Relaxed surfaces of WAsGe (C2/m)

Miller indices refer to the conventional cell with roughly a = 9.2 Å, b = 3.3 Å, c = 7.7 Å, beta = 120.0°. A slab's termination, or an adsorbate's site, needn't be the most stable one. Unless it was free, the lattice is the bulk crystal's, which may come from another functional.

A (11-3) slab (12 As, 12 Ge and 12 W atoms), relaxed in r2SCAN:
36
Lattice="4.849 0 0 1.9124 10.5115 0 0 0 26.4665" pbc="T T F"
Ge 5.962 9.301 7.325
As 0.737 0.822 7.474
As 3.028 3.42 8.058
W 3.132 0.981 8.5
Ge 2.852 7.119 9.015
W 5.379 3.137 9.058
Ge 5.371 5.852 9.139
W 2.622 9.639 9.521
As 5.043 9.13 10.287
As 1.679 1.44 10.496
W 4.114 0.928 11.097
Ge 1.693 4.535 11.078
Ge 4.06 3.635 11.26
W 1.471 7.144 11.401
As 2.534 9.43 12.146
As 3.911 6.786 12.339
W 4.976 9.111 13.047
Ge 0.53 2.197 13.117
Ge 2.886 1.206 13.35
W 5.201 4.803 13.419
As 1.417 7.129 14.128
As 2.794 4.485 14.32
W 3.857 6.771 15.065
Ge 6.117 10.279 15.206
W 4.15 2.475 15.37
Ge 3.635 9.379 15.388
As 1.736 1.963 15.97
As 5.134 4.784 16.179
W 2.706 4.275 16.945
Ge 4.805 8.062 17.328
W 2.886 0.266 17.408
Ge 2.476 6.796 17.452
W 5.133 2.422 17.966
As 2.3 10.494 18.409
As 2.679 2.581 18.993
Ge 4.215 4.614 19.142

A (111) slab (10 As, 10 Ge and 10 W atoms), relaxed in r2SCAN:
30
Lattice="4.849 0 0 2.3003 8.0243 0 0 0 26.1027" pbc="T T F"
Ge 2.849 6.721 7.527
As 1.792 1.887 7.609
As 4.187 3.628 7.602
W 4.194 1.036 7.846
Ge 5.289 6.682 8.196
W 1.807 4.421 8.372
W 3.255 2.482 9.903
Ge 4.653 0.062 10.069
As 3.204 5.112 10.409
As 5.662 3.332 10.474
Ge 2.101 0.245 10.943
W 5.649 5.972 10.899
Ge 3.492 1.793 12.543
W 2.144 4.088 12.6
As 2.145 6.71 13.02
As 4.595 4.964 13.083
W 4.596 7.586 13.503
Ge 0.948 1.856 13.56
Ge 2.339 3.404 15.159
W 5.94 5.701 15.204
As 3.627 0.317 15.629
As 3.536 6.562 15.694
Ge 4.635 3.587 16.033
W 1.185 1.167 16.199
W 4.933 7.252 17.73
Ge 1.451 4.991 17.907
W 5.095 2.613 18.256
As 0.252 0.021 18.501
As 2.648 1.762 18.493
Ge 3.891 4.952 18.576

A (110) slab (10 As, 10 Ge and 10 W atoms), relaxed in r2SCAN:
30
Lattice="4.849 0 0 -1.4335 6.8701 0 0 0 29.4009" pbc="T T F"
As 0.437 1.098 7.443
Ge -0.763 4.126 8.241
W 2.982 1.768 8.294
Ge 1.658 3.913 8.978
W 2.927 6.315 9.186
As 0.505 6.869 9.836
As 4.328 1.73 10.461
W 1.918 2.292 11.215
Ge 3.157 4.674 11.198
Ge 0.63 4.42 12.11
W 1.832 6.811 12.114
As 0.859 0.551 12.898
As 3.236 2.236 13.466
W 0.831 2.843 14.247
Ge 2.049 5.235 14.243
W 2.175 0.484 15.154
Ge -0.476 4.962 15.158
As 4.619 1.091 15.935
As 2.148 2.775 16.503
W -0.26 3.386 17.287
Ge 0.943 5.777 17.291
W 1.088 1.035 18.186
Ge 3.265 5.523 18.203
As 3.527 1.596 18.94
As 1.068 3.328 19.565
W 3.495 3.882 20.215
Ge -0.086 6.284 20.423
W 0.024 1.558 21.107
Ge 2.336 6.071 21.16
As 2.57 2.229 21.958

A (40-3) slab (10 As, 10 Ge and 10 W atoms), relaxed in r2SCAN:
30
Lattice="3.2888 0 0 1.6444 14.9664 0 0 0 25.9223" pbc="T T F"
As 3.289 2.021 7.338
W 1.644 0.532 8.842
Ge 1.644 13.466 8.928
W 1.644 3.316 9.014
Ge 3.289 5.284 8.978
As 3.289 10.489 9.39
As 3.289 1.779 10.373
Ge 3.289 6.956 10.814
W 1.644 9.032 10.813
Ge 3.289 13.894 10.947
W 1.644 11.831 11.014
As 1.644 4.037 11.492
As 3.289 10.244 12.377
W 3.289 2.461 12.914
Ge 1.644 0.412 12.965
W 3.289 5.37 13.009
Ge 1.644 7.42 12.957
As 1.644 12.554 13.545
As 1.644 3.794 14.43
W 3.289 10.967 14.908
Ge 1.644 8.904 14.976
Ge 3.289 0.875 15.109
W 3.289 13.766 15.109
As 3.289 6.052 15.549
As 1.644 12.309 16.533
Ge 3.289 2.548 16.945
W 1.644 4.515 16.909
Ge 3.289 9.332 16.995
W 1.644 7.299 17.081
As 3.289 5.811 18.584

A (40-1) slab (10 As, 10 Ge and 10 W atoms), relaxed in r2SCAN:
30
Lattice="3.2888 0 0 1.6444 13.7847 0 0 0 25.6497" pbc="T T F"
Ge 3.289 3.554 7.391
W 3.289 1.084 8.265
As 3.289 7.331 8.259
As 3.289 12.996 8.335
W 1.644 5.33 8.596
Ge 1.644 2.77 9.366
Ge 1.644 10.019 9.774
W 1.644 7.484 10.382
As 3.289 0.077 10.61
As 3.289 5.404 10.56
W 3.289 11.765 10.767
Ge 3.289 9.189 11.587
Ge 1.644 2.748 11.858
W 1.644 0.196 12.637
As 1.644 11.903 12.797
As 1.644 6.54 12.852
W 3.289 4.463 13.012
Ge 3.289 1.911 13.791
Ge 3.289 9.254 14.063
W 3.289 6.679 14.883
As 1.644 4.582 15.04
As 3.289 13.04 15.09
W 1.644 10.96 15.268
Ge 1.644 8.425 15.875
Ge 3.289 1.889 16.284
W 1.644 13.113 17.053
As 3.289 5.448 17.315
W 1.644 3.575 17.385
As 3.289 11.112 17.391
Ge 1.644 1.105 18.259

A (11-1) slab (10 As, 10 Ge and 10 W atoms), relaxed in r2SCAN:
30
Lattice="4.849 0 0 -0.3182 7.0108 0 0 0 28.9591" pbc="T T F"
Ge 4.607 3.531 7.39
As 1.68 0.822 7.59
W 4.16 1.255 8.638
W 0.327 5.753 8.554
As 2.776 5.954 9.323
Ge 0.601 3.398 9.708
Ge 2.915 2.777 10.321
As 0.616 0.274 10.662
W 4.092 4.93 11.397
W 3.068 0.421 11.589
As 1.678 5.141 12.369
Ge 4.272 2.596 12.638
Ge 1.758 1.952 13.332
As 4.04 6.42 13.614
W 2.971 4.099 14.379
W 1.63 6.634 14.58
As 0.561 4.314 15.345
Ge 3.16 1.771 15.628
Ge 0.646 1.127 16.321
As 2.923 5.593 16.59
W 1.85 3.302 17.37
W 0.508 5.803 17.562
As 4.303 3.449 18.297
Ge 2.003 0.946 18.638
Ge 4.318 0.325 19.252
As 1.824 4.779 19.636
W 0.759 2.468 20.321
W 4.273 4.981 20.405
As 3.238 2.901 21.369
Ge 0.311 0.192 21.569

A (40-3) slab (10 As, 10 Ge and 10 W atoms), relaxed in r2SCAN:
30
Lattice="3.2888 0 0 1.6444 14.9664 0 0 0 25.0508" pbc="T T F"
Ge 3.289 2.551 6.997
As 3.289 5.384 7.583
As 1.644 0.124 7.882
Ge 1.644 3.379 9.029
W 1.644 6.035 9.352
W 1.644 13.598 9.424
W 3.289 1.398 9.524
Ge 3.289 11.571 9.499
As 1.644 8.555 9.898
As 3.289 14.838 10.946
Ge 1.644 4.876 11.526
W 3.289 7.021 11.473
W 3.289 9.84 11.532
Ge 1.644 11.94 11.513
As 3.289 2.073 12.061
As 1.644 8.347 12.99
W 1.644 0.58 13.519
Ge 3.289 5.544 13.525
Ge 1.644 13.446 13.538
W 1.644 3.399 13.578
As 3.289 10.549 14.105
As 3.289 1.865 15.153
W 1.644 9.022 15.526
W 1.644 11.789 15.627
Ge 3.289 13.815 15.552
W 3.289 4.385 15.698
Ge 3.289 7.041 16.021
As 3.289 10.296 17.169
As 1.644 5.036 17.468
Ge 1.644 7.869 18.054

A (100) slab (8 As, 8 Ge and 8 W atoms), relaxed in r2SCAN:
24
Lattice="3.2888 0 0 0 7.6723 0 0 0 29.3408" pbc="T T F"
As 0 4.406 7.464
Ge 1.644 1.149 7.882
W 1.644 6.23 7.903
W 0 2.566 9.418
Ge 0 7.527 9.474
As 1.644 4.589 9.877
As 1.644 2.077 11.388
W 0 4.121 11.863
Ge 0 6.793 11.856
W 1.644 0.441 13.453
Ge 1.644 5.423 13.478
As 0 2.484 13.928
As 0 7.581 15.412
W 1.644 1.952 15.887
Ge 1.644 4.642 15.863
Ge 0 3.271 17.485
W 0 5.944 17.478
As 1.644 0.315 17.953
As 1.644 5.476 19.464
Ge 0 2.538 19.867
W 0 7.499 19.923
W 1.644 3.835 21.437
Ge 1.644 1.243 21.458
As 0 5.659 21.877

A (112) slab (10 As, 10 Ge and 10 W atoms), relaxed in r2SCAN:
30
Lattice="4.849 0 0 1.185 10.0361 0 0 0 24.2747" pbc="T T F"
Ge 1.628 7.535 7.327
As 4.225 4.363 7.505
As 1.905 2.614 7.994
W 1.823 5.223 8.077
W 4.323 1.892 8.357
Ge 1.932 9.616 8.457
Ge 4.346 9.746 9.335
As 3.252 6.628 9.728
W 3.256 3.956 9.984
W 5.708 7.548 10.024
As 0.818 4.916 10.363
Ge 4.636 1.664 10.761
Ge 2.106 2.035 11.58
As 2.135 8.841 11.842
W 4.572 9.824 12.092
W 2.168 6.185 12.183
As 4.605 7.168 12.433
Ge 3.449 3.938 12.695
Ge 0.919 4.31 13.513
As 4.737 1.058 13.912
W 2.299 2.018 14.291
W 1.032 8.462 14.25
As 3.488 9.381 14.547
Ge 2.394 6.264 14.94
Ge 4.808 6.393 15.818
W 1.232 4.081 15.917
W 3.732 0.751 16.197
As 3.65 3.36 16.28
As 1.33 1.61 16.77
Ge 5.112 8.475 16.948

A (001) slab (4 As, 4 Ge and 4 W atoms), relaxed in r2SCAN with the first 4 atoms held:
12
Lattice="3.2888 0 0 -1.6444 4.5617 0 0 0 26.3394" pbc="T T F"
Ge 0 3.052 11.78
Ge 0 0.578 12.21
W 0 4.344 14.129
As 1.644 2.374 14.592
As 0 3.316 7.484
W 0 0.686 7.587
As 1.644 1.279 9.457
W 1.644 3.859 9.792
As 0 0.33 16.18
W 0 2.911 16.635
Ge 1.644 1.982 18.457
Ge 0 3.941 19.233
